Relaxed crystal structures

Sr2FeTiO6 (I4/m), relaxed in r2SCAN:
{"group": "I4/m", "cell": {"a": 5.375, "c": 8.081}, "sites": [["Sr", "4d", 0, 0.5, 0.25], ["Fe", "2a", 0, 0, 0], ["Ti", "2b", 0, 0, 0.5], ["O", "4e", 0, 0, 0.2637], ["O", "8h", 0.2611, 0.2213, 0]]}

Ba2La2FeCrTi2O12 (Pm), relaxed in r2SCAN:
{"group": "Pm", "cell": {"a": 5.601, "b": 5.593, "c": 7.877, "beta": 90.02}, "sites": [["Ba", "1a", 0, 0, 0], ["Ba", "1b", 0.4998, 0.5, 0.499], ["La", "1a", 0.0048, 0, 0.5028], ["La", "1b", 0.5081, 0.5, 0.9983], ["Fe", "1a", 0.4998, 0, 0.2497], ["Cr", "1b", 0.0005, 0.5, 0.7492], ["Ti", "1a", 0.4998, 0, 0.7505], ["Ti", "1b", 0.9999, 0.5, 0.251], ["O", "1a", 0.472, 0, 0.9944], ["O", "1a", 0.5633, 0, 0.5027], ["O", "1b", 0.0608, 0.5, 0.0006], ["O", "1b", 0.9701, 0.5, 0.498], ["O", "2c", 0.2311, 0.2423, 0.2738], ["O", "2c", 0.2422, 0.2392, 0.7253], ["O", "2c", 0.7393, 0.2576, 0.7721], ["O", "2c", 0.7385, 0.2649, 0.2235]]}

Ba2Ac2FeCrTi2O12 (I-42d), relaxed in r2SCAN:
{"group": "I-42d", "cell": {"a": 7.951, "c": 15.911}, "sites": [["Fe", "4a", 0, 0, 0], ["Cr", "4b", 0, 0, 0.5], ["Ti", "8c", 0, 0, 0.2506], ["Ba", "8d", 0.2498, 0.25, 0.125], ["Ac", "8d", 0.7488, 0.25, 0.125], ["O", "8c", 0, 0, 0.1275], ["O", "8c", 0, 0, 0.3748], ["O", "16e", 0.2536, -0.0003, 0.0005], ["O", "16e", 0.2514, 0.0002, 0.4995]]}

Sr3AcMnFeTi2O12 (I41/amd), relaxed in r2SCAN:
{"group": "I4_1/amd", "origin": 2, "cell": {"a": 11.04, "c": 15.619}, "sites": [["Fe", "8c", 0, 0, 0], ["Mn", "8d", 0, 0, 0.5], ["Ti", "16h", 0, 0.9988, 0.2496], ["Ac", "8e", 0, 0.25, 0.1264], ["Sr", "4a", 0, 0.75, 0.125], ["Sr", "4b", 0, 0.25, 0.375], ["Sr", "16g", 0.7485, -0.0015, 0.875], ["O", "16h", 0, 0.003, 0.1279], ["O", "16h", 0, 0.9992, 0.3782], ["O", "32i", 0.8728, 0.8722, 0.998], ["O", "32i", 0.8793, 0.8765, 0.4999]]}

Ba3AcMnFeTi2O12 (I41/amd), relaxed in r2SCAN:
{"group": "I4_1/amd", "origin": 2, "cell": {"a": 11.235, "c": 15.89}, "sites": [["Fe", "8c", 0, 0, 0], ["Mn", "8d", 0, 0, 0.5], ["Ti", "16h", 0, 0.9975, 0.2495], ["Ac", "8e", 0, 0.25, 0.1279], ["Ba", "4a", 0, 0.75, 0.125], ["Ba", "4b", 0, 0.25, 0.375], ["Ba", "16g", 0.7486, 0.9986, 0.875], ["O", "16h", 0, 0.0053, 0.1286], ["O", "16h", 0, -0.0032, 0.3782], ["O", "32i", 0.8736, 0.8705, 0.9973], ["O", "32i", 0.8804, 0.8756, 0.4985]]}
